Relaxed structures from a DFT study of Ga on As's site at the perfect screw dislocation in GaAs (F-43m)

They can include metastable forms and reference structures, such as a clean host or a free molecule. Learned potentials proposed many of the starting structures, and made any amorphous part.

The defect in the dipole's cell (As287Ga289, charge +2), relaxed in r2SCAN:
576
Lattice="21.2493 -19.6576 2.0034 20.655 19.6576 -2.0062 0 0 16.0337" pbc="T T T"
Ga 30.107 10.244 -0.97
As 13.842 9.335 -0.755
As 27.779 9.467 -0.759
Ga 13.837 6.882 -0.682
As 25.477 6.177 -0.575
Ga 16.153 10.172 -0.604
Ga 23.124 10.257 -0.575
As 16.148 12.629 -0.567
Ga 25.425 13.559 -0.596
As 18.513 6.12 -0.514
Ga 20.823 6.96 -0.497
As 20.81 9.417 -0.538
As 23.111 12.716 -0.51
Ga 18.456 13.47 -0.477
Ga 18.543 3.667 -0.369
As 18.428 15.925 -0.323
Ga 20.726 16.78 -0.294
Ga 40.694 0.399 0.032
As 20.637 19.231 -0.023
Ga 5.776 0.481 0.113
Ga 33.6 0.512 0.067
As 25.73 -3.646 0.375
Ga 14.122 -2.952 0.383
As 5.681 2.921 0.39
Ga 28.055 -2.815 0.46
Ga 30.287 0.618 0.502
Ga 36.003 3.657 0.463
Ga 7.998 3.692 0.622
As 11.851 -3.875 0.696
As 33.664 2.895 0.682
As 8.006 6.158 0.734
As 30.407 -6.956 0.827
Ga 11.81 -6.29 0.777
Ga 31.294 6.976 0.912
As 10.336 9.393 0.977
As 31.292 9.432 0.987
As 9.457 -6.958 1.121
Ga 10.327 6.933 1.061
Ga 32.717 -6.16 1.193
As 28.955 6.251 1.208
Ga 12.668 10.162 1.206
As 32.688 -3.68 1.269
As 12.725 2.782 1.327
Ga 28.971 3.824 1.284
Ga 26.615 10.283 1.286
As 15.018 6.084 1.365
Ga 24.308 6.993 1.437
As 17.324 9.373 1.416
As 24.298 9.452 1.412
As 26.612 12.746 1.361
Ga 14.976 13.452 1.421
Ga 7.034 -2.766 1.526
Ga 15.03 3.627 1.515
As 21.996 6.153 1.513
Ga 17.331 6.917 1.467
Ga 19.635 10.212 1.468
As 19.621 12.668 1.522
Ga 21.929 13.511 1.518
As 4.733 -3.637 1.586
Ga 35.005 -2.919 1.572
As 26.691 2.898 1.557
As 10.707 -0.564 1.662
As 19.719 2.849 1.669
Ga 22.022 3.696 1.651
As 21.891 15.966 1.682
Ga 26.728 0.424 1.844
As 34.86 -0.459 1.94
As 24.429 -0.394 1.947
Ga 12.944 0.369 1.918
As 17.514 -0.45 2.017
Ga 2.263 0.436 2.007
Ga 19.809 0.401 1.959
Ga 37.199 0.386 2.034
As 6.947 -0.331 2.098
As 19.991 -16.809 2.307
Ga 22.297 -15.957 2.316
As 22.217 -3.683 2.28
Ga 17.576 -2.902 2.273
Ga 24.522 -2.837 2.314
As 19.933 -6.978 2.444
Ga 22.244 -6.14 2.445
As 15.273 -3.744 2.404
As 37.165 2.825 2.415
Ga 4.525 3.728 2.41
As 22.278 -13.501 2.454
Ga 17.635 -12.725 2.505
Ga 24.591 -12.665 2.522
As 24.593 -10.204 2.549
Ga 19.941 -9.436 2.499
Ga 15.283 -6.198 2.544
As 15.316 -13.545 2.61
As 17.627 -10.268 2.552
As 26.917 -6.906 2.6
As 29.28 -3.634 2.602
Ga 10.608 -2.908 2.616
Ga 26.907 -9.364 2.678
As 9.171 3.011 2.724
Ga 12.969 -9.463 2.767
As 12.97 -7.015 2.778
Ga 29.249 -6.106 2.777
Ga 32.474 3.715 2.805
As 32.475 6.162 2.866
Ga 30.111 10.262 3.043
Ga 9.066 0.606 3.071
Ga 30.073 0.651 3.062
As 11.522 6.102 3.131
As 33.922 -7.046 3.191
Ga 8.285 -6.092 3.189
Ga 11.521 3.636 3.229
Ga 31.58 -2.932 3.346
As 30.131 3.06 3.282
Ga 13.842 6.906 3.33
Ga 27.786 7.016 3.266
As 13.835 9.365 3.258
As 27.784 9.472 3.262
As 8.308 -3.621 3.365
As 25.476 6.181 3.432
Ga 16.151 10.186 3.403
Ga 23.12 10.25 3.433
As 16.142 12.644 3.437
Ga 25.42 13.55 3.405
Ga 25.502 3.723 3.549
As 18.506 6.108 3.493
Ga 20.818 6.953 3.509
As 20.807 9.41 3.47
As 23.108 12.708 3.497
Ga 18.452 13.48 3.533
As 36.209 -3.745 3.556
Ga 3.535 -2.834 3.648
As 16.221 2.808 3.577
Ga 18.532 3.653 3.64
Ga 38.511 -2.905 3.698
As 23.198 2.886 3.669
As 18.418 15.936 3.688
Ga 20.718 16.788 3.72
As 27.935 -0.337 3.884
Ga 23.278 0.435 3.932
As 38.441 -0.453 3.971
As 3.373 -0.394 3.996
As 20.991 -0.421 3.975
Ga 16.269 0.37 3.962
Ga 40.733 0.402 4.014
As 20.627 19.237 4.007
As 13.94 -0.479 4.067
Ga 5.641 0.439 4.075
Ga 33.919 0.388 4.098
As 23.47 -16.773 4.296
Ga 18.823 -15.994 4.346
As 18.747 -3.72 4.289
Ga 21.048 -2.871 4.255
Ga 18.768 -6.175 4.443
As 25.708 -3.635 4.382
Ga 14.078 -2.923 4.39
Ga 28.017 -2.781 4.448
As 31.706 -0.589 4.361
As 5.702 2.907 4.398
As 18.801 -13.536 4.488
As 25.757 -13.475 4.532
Ga 21.113 -12.695 4.467
As 21.109 -10.237 4.505
Ga 23.423 -9.399 4.538
As 16.459 -7.009 4.533
As 23.419 -6.938 4.474
Ga 35.983 3.648 4.482
Ga 16.463 -9.463 4.574
Ga 25.734 -6.098 4.561
Ga 14.153 -12.735 4.664
Ga 28.072 -12.657 4.7
As 14.15 -10.287 4.724
As 28.076 -10.205 4.703
As 11.742 -3.653 4.681
As 33.68 2.802 4.673
Ga 7.991 3.831 4.681
As 30.416 -6.976 4.842
Ga 11.758 -6.138 4.778
As 7.984 6.252 4.756
Ga 30.403 -9.431 4.931
Ga 31.279 6.975 4.931
As 10.339 9.403 4.986
As 31.286 9.429 4.997
As 9.448 -6.933 5.138
Ga 10.331 6.947 5.067
Ga 32.768 -6.309 5.19
As 28.956 6.197 5.243
Ga 12.667 10.168 5.243
As 32.809 -3.891 5.271
Ga 26.603 10.292 5.293
As 12.719 2.732 5.366
Ga 28.944 3.741 5.363
As 15.014 6.065 5.371
Ga 24.302 6.987 5.447
As 17.322 9.37 5.42
As 24.293 9.446 5.42
As 26.597 12.745 5.372
Ga 14.98 13.438 5.444
Ga 7.05 -2.807 5.503
Ga 15.029 3.601 5.533
As 21.992 6.152 5.519
Ga 17.329 6.91 5.475
Ga 19.636 10.212 5.475
As 19.623 12.672 5.528
Ga 21.934 13.516 5.525
As 4.735 -3.653 5.588
Ga 35.074 -2.957 5.589
As 26.643 2.924 5.577
Ga 9.028 0.554 5.679
As 19.718 2.849 5.673
Ga 22.021 3.697 5.656
As 21.896 15.974 5.689
Ga 26.732 0.48 5.846
Ga 19.798 0.399 5.929
As 17.512 -0.459 5.961
As 35.141 -0.508 5.968
As 6.816 -0.387 6.031
As 24.436 -0.381 5.968
Ga 37.377 0.379 6.046
Ga 12.85 0.328 6.133
Ga 2.264 0.436 6.056
As 20.002 -16.808 6.313
Ga 22.303 -15.961 6.32
As 22.216 -3.681 6.295
Ga 17.566 -2.907 6.266
Ga 24.518 -2.826 6.331
As 15.265 -3.753 6.384
As 37.192 2.815 6.41
Ga 4.523 3.727 6.393
As 22.285 -13.504 6.461
Ga 17.633 -12.726 6.517
Ga 24.595 -12.665 6.531
Ga 19.94 -9.435 6.511
As 19.932 -6.977 6.458
Ga 15.279 -6.206 6.539
Ga 22.243 -6.138 6.457
As 15.319 -13.554 6.629
As 17.627 -10.269 6.566
As 24.59 -10.21 6.557
As 26.903 -6.932 6.602
As 29.231 -3.664 6.578
Ga 12.962 -9.465 6.744
Ga 26.908 -9.391 6.68
As 12.96 -7.012 6.726
As 9.164 2.868 6.656
Ga 29.224 -6.122 6.773
Ga 10.607 -3.01 6.829
Ga 32.433 3.655 6.801
As 31.647 -0.601 6.925
As 32.459 6.119 6.863
As 10.693 -0.585 7.085
As 11.506 6.094 7.134
Ga 30.104 10.252 7.055
Ga 8.264 -6.099 7.211
Ga 31.567 -3.031 7.158
Ga 11.475 3.633 7.205
As 33.918 -7.041 7.253
As 30.119 2.892 7.318
Ga 13.839 6.877 7.335
Ga 27.768 7.039 7.254
As 13.844 9.329 7.26
As 27.773 9.483 7.263
As 8.266 -3.642 7.404
As 25.468 6.184 7.445
Ga 16.155 10.17 7.414
Ga 23.125 10.255 7.442
Ga 25.426 13.557 7.422
As 18.515 6.119 7.503
Ga 20.826 6.958 7.52
As 20.811 9.415 7.479
As 16.148 12.626 7.451
As 23.111 12.715 7.507
Ga 18.453 13.472 7.544
As 36.215 -3.767 7.601
As 16.248 2.813 7.595
Ga 18.547 3.666 7.65
Ga 25.486 3.728 7.592
Ga 38.509 -2.912 7.723
Ga 3.545 -2.827 7.654
As 23.182 2.887 7.683
As 18.419 15.928 7.706
Ga 20.717 16.781 7.731
As 27.77 -0.4 7.928
Ga 33.796 0.326 7.882
Ga 23.23 0.436 7.929
As 38.452 -0.465 8.041
As 3.459 -0.383 8.021
As 20.938 -0.42 7.981
Ga 16.439 0.378 7.967
As 20.616 19.229 8.025
As 14.193 -0.501 8.055
Ga 40.724 0.4 8.055
Ga 5.767 0.479 8.135
As 23.467 -16.77 8.31
As 18.727 -3.717 8.296
Ga 21.028 -2.87 8.261
Ga 29.961 0.577 8.263
Ga 18.833 -15.987 8.353
As 25.698 -3.661 8.391
Ga 14.124 -2.95 8.401
As 5.678 2.92 8.408
As 18.808 -13.534 8.495
As 25.761 -13.475 8.544
Ga 21.117 -12.697 8.473
As 21.109 -10.241 8.513
Ga 23.421 -9.405 8.547
As 16.442 -7.008 8.543
As 23.413 -6.949 8.483
Ga 18.754 -6.175 8.451
Ga 28.009 -2.819 8.471
Ga 35.972 3.612 8.465
Ga 16.448 -9.466 8.583
Ga 25.725 -6.116 8.567
As 33.666 2.737 8.638
Ga 7.995 3.69 8.639
Ga 14.13 -12.735 8.669
Ga 28.068 -12.637 8.744
As 14.125 -10.273 8.73
As 28.075 -10.188 8.728
As 11.853 -3.873 8.713
As 30.406 -6.96 8.842
Ga 11.811 -6.287 8.796
As 8.004 6.156 8.75
Ga 30.409 -9.422 8.942
Ga 31.289 6.967 8.93
As 10.334 9.387 8.991
As 31.291 9.425 9.005
As 9.457 -6.953 9.141
Ga 10.325 6.928 9.077
Ga 32.717 -6.172 9.199
As 28.943 6.265 9.229
Ga 12.666 10.153 9.219
As 32.704 -3.697 9.281
As 12.726 2.783 9.344
Ga 28.957 3.844 9.302
Ga 26.614 10.285 9.311
As 15.019 6.084 9.384
As 17.324 9.372 9.434
As 24.297 9.453 9.433
As 26.613 12.748 9.382
Ga 14.97 13.439 9.441
Ga 7.033 -2.765 9.544
Ga 15.032 3.627 9.533
As 21.996 6.152 9.534
Ga 17.333 6.916 9.485
Ga 24.307 6.995 9.46
Ga 19.636 10.211 9.485
As 19.621 12.667 9.54
Ga 21.929 13.509 9.536
As 4.732 -3.638 9.604
Ga 35.025 -2.934 9.591
As 26.673 2.904 9.578
As 10.71 -0.562 9.679
As 19.721 2.848 9.692
Ga 22.023 3.695 9.678
As 21.889 15.964 9.702
As 34.903 -0.488 9.926
Ga 12.947 0.37 9.935
Ga 26.609 0.431 9.89
As 17.517 -0.451 10.04
As 24.344 -0.399 9.983
Ga 2.247 0.431 10.042
Ga 19.813 0.401 9.988
Ga 37.208 0.372 10.034
As 6.946 -0.33 10.117
As 20.001 -16.807 10.325
Ga 22.301 -15.955 10.334
As 22.2 -3.692 10.297
Ga 17.576 -2.903 10.293
Ga 24.5 -2.841 10.332
As 15.273 -3.745 10.421
As 37.159 2.814 10.421
Ga 4.521 3.723 10.429
As 22.281 -13.5 10.471
Ga 17.622 -12.741 10.52
Ga 24.592 -12.666 10.539
Ga 19.932 -9.445 10.516
As 19.924 -6.987 10.461
Ga 22.233 -6.147 10.462
As 15.307 -13.579 10.621
As 17.619 -10.282 10.569
As 24.592 -10.207 10.566
As 26.91 -6.912 10.613
Ga 15.282 -6.2 10.561
As 29.266 -3.639 10.594
Ga 10.61 -2.906 10.633
Ga 26.904 -9.368 10.694
As 9.17 3.012 10.741
Ga 12.967 -9.466 10.784
As 12.97 -7.017 10.795
Ga 29.238 -6.106 10.785
Ga 30.029 0.611 10.806
Ga 32.479 3.646 10.771
As 32.478 6.112 10.861
Ga 9.067 0.608 11.086
As 11.521 6.103 11.149
Ga 30.111 10.261 11.058
As 33.918 -7.058 11.199
Ga 8.285 -6.089 11.208
As 30.136 3.002 11.247
Ga 11.52 3.636 11.246
Ga 31.569 -2.914 11.315
Ga 13.84 6.908 11.347
Ga 27.79 7.009 11.293
As 13.831 9.367 11.275
As 27.786 9.468 11.286
As 8.309 -3.619 11.381
Ga 16.15 10.183 11.421
Ga 25.422 13.549 11.424
As 18.506 6.108 11.512
As 25.477 6.184 11.457
Ga 20.818 6.952 11.528
As 20.807 9.409 11.488
Ga 23.12 10.249 11.452
As 16.138 12.64 11.459
As 23.109 12.707 11.514
As 36.191 -3.763 11.589
As 16.222 2.808 11.596
Ga 25.509 3.726 11.573
Ga 18.448 13.477 11.55
Ga 38.485 -2.91 11.727
Ga 3.533 -2.837 11.667
As 23.205 2.885 11.699
Ga 18.533 3.652 11.661
As 18.41 15.934 11.707
Ga 20.711 16.783 11.738
As 27.933 -0.339 11.849
As 38.353 -0.461 12.033
As 3.372 -0.397 12.02
As 20.992 -0.42 12.017
Ga 16.271 0.37 11.983
Ga 23.279 0.436 11.991
Ga 33.846 0.354 12.039
As 20.61 19.234 12.028
As 13.941 -0.479 12.085
Ga 5.64 0.438 12.095
Ga 40.673 0.391 12.063
As 31.626 -0.58 12.166
As 23.465 -16.776 12.318
As 18.747 -3.722 12.31
Ga 21.048 -2.872 12.279
Ga 18.813 -15.999 12.357
As 25.698 -3.643 12.391
Ga 14.079 -2.923 12.408
Ga 28.001 -2.78 12.436
As 5.701 2.906 12.417
As 18.797 -13.541 12.503
Ga 21.109 -12.7 12.483
As 21.104 -10.241 12.522
As 23.413 -6.943 12.489
Ga 18.766 -6.178 12.462
Ga 35.966 3.637 12.483
As 25.754 -13.48 12.55
Ga 16.459 -9.471 12.59
Ga 23.418 -9.404 12.554
As 16.457 -7.015 12.55
Ga 25.727 -6.105 12.574
Ga 14.145 -12.753 12.669
Ga 28.068 -12.664 12.717
As 14.147 -10.301 12.737
As 28.07 -10.212 12.72
As 11.744 -3.654 12.698
As 33.67 2.779 12.676
Ga 7.991 3.83 12.699
As 30.405 -6.99 12.848
Ga 11.759 -6.138 12.794
As 7.984 6.252 12.774
Ga 30.396 -9.442 12.945
Ga 31.288 6.96 12.922
As 10.337 9.405 13.003
As 31.288 9.418 13.004
Ga 10.33 6.948 13.085
As 9.449 -6.934 13.155
Ga 32.753 -6.326 13.192
As 32.762 -3.921 13.259
As 28.978 6.154 13.254
Ga 12.664 10.175 13.261
Ga 26.605 10.289 13.312
As 12.718 2.732 13.382
Ga 28.987 3.679 13.352
As 15.012 6.067 13.388
As 17.321 9.37 13.438
As 24.294 9.447 13.44
As 26.598 12.743 13.391
Ga 7.053 -2.807 13.518
Ga 15.026 3.603 13.549
As 21.992 6.154 13.54
Ga 17.327 6.91 13.492
Ga 24.303 6.988 13.467
Ga 19.635 10.211 13.491
As 19.624 12.67 13.542
Ga 14.972 13.439 13.463
Ga 21.935 13.514 13.54
As 4.739 -3.654 13.604
Ga 35.01 -2.993 13.61
As 26.673 2.91 13.594
Ga 9.032 0.555 13.692
As 19.72 2.849 13.695
Ga 22.024 3.699 13.677
As 21.902 15.972 13.701
Ga 26.843 0.469 13.879
As 17.512 -0.458 13.985
As 34.895 -0.545 14.044
As 6.822 -0.387 14.046
As 24.512 -0.376 14.008
Ga 19.797 0.399 13.961
Ga 12.848 0.328 14.149
Ga 2.254 0.435 14.074
Ga 37.215 0.356 14.119
As 19.982 -16.815 14.331
Ga 22.289 -15.97 14.339
As 22.229 -3.676 14.315
Ga 17.567 -2.907 14.286
As 15.266 -3.754 14.402
Ga 24.536 -2.824 14.352
As 37.152 2.808 14.432
Ga 4.52 3.725 14.411
As 22.276 -13.512 14.478
Ga 17.628 -12.731 14.53
Ga 24.588 -12.675 14.549
Ga 19.939 -9.436 14.528
As 19.936 -6.976 14.475
Ga 22.248 -6.136 14.475
As 15.314 -13.562 14.639
As 17.626 -10.272 14.582
As 24.583 -10.217 14.573
As 26.895 -6.945 14.614
Ga 15.28 -6.208 14.555
As 29.21 -3.695 14.573
Ga 26.9 -9.403 14.698
As 12.96 -7.016 14.741
Ga 31.718 -0.675 14.681
As 9.165 2.868 14.673
Ga 12.963 -9.47 14.756
Ga 29.215 -6.147 14.784
Ga 10.607 -3.01 14.845
Ga 32.453 3.696 14.802
As 32.47 6.149 14.87
As 10.692 -0.586 15.101
Ga 8.265 -6.101 15.227
Ga 31.529 -3.032 15.155
Ga 11.476 3.635 15.221
As 11.506 6.096 15.151
As 33.907 -7.032 15.269
As 30.179 2.857 15.344
Ga 27.784 7.017 15.259
As 8.266 -3.643 15.421
As 36.195 -3.764 15.616
As 16.244 2.813 15.61
Ga 25.504 3.72 15.6
Ga 38.492 -2.92 15.74
Ga 3.55 -2.827 15.667
As 23.196 2.885 15.698
As 28.047 -0.379 15.944
Ga 23.268 0.433 15.948
As 3.47 -0.383 16.028
As 20.965 -0.416 16.001
Ga 16.43 0.378 15.984
As 14.188 -0.502 16.071
As 38.402 -0.47 16.059
As 23.461 -16.771 16.327
As 18.735 -3.713 16.313
Ga 21.039 -2.867 16.279
Ga 18.811 -16.003 16.37
As 18.797 -13.544 16.511
Ga 21.11 -12.703 16.489
As 21.108 -10.242 16.53
As 23.422 -6.943 16.5
Ga 18.759 -6.17 16.468
As 25.759 -13.476 16.561
Ga 16.453 -9.459 16.598
Ga 23.422 -9.404 16.564
As 16.447 -7.002 16.559
Ga 25.74 -6.109 16.582
Ga 14.142 -12.723 16.679
As 14.131 -10.263 16.745
As 28.076 -10.188 16.746
Ga 28.067 -12.638 16.762
Ga 30.409 -9.419 16.961
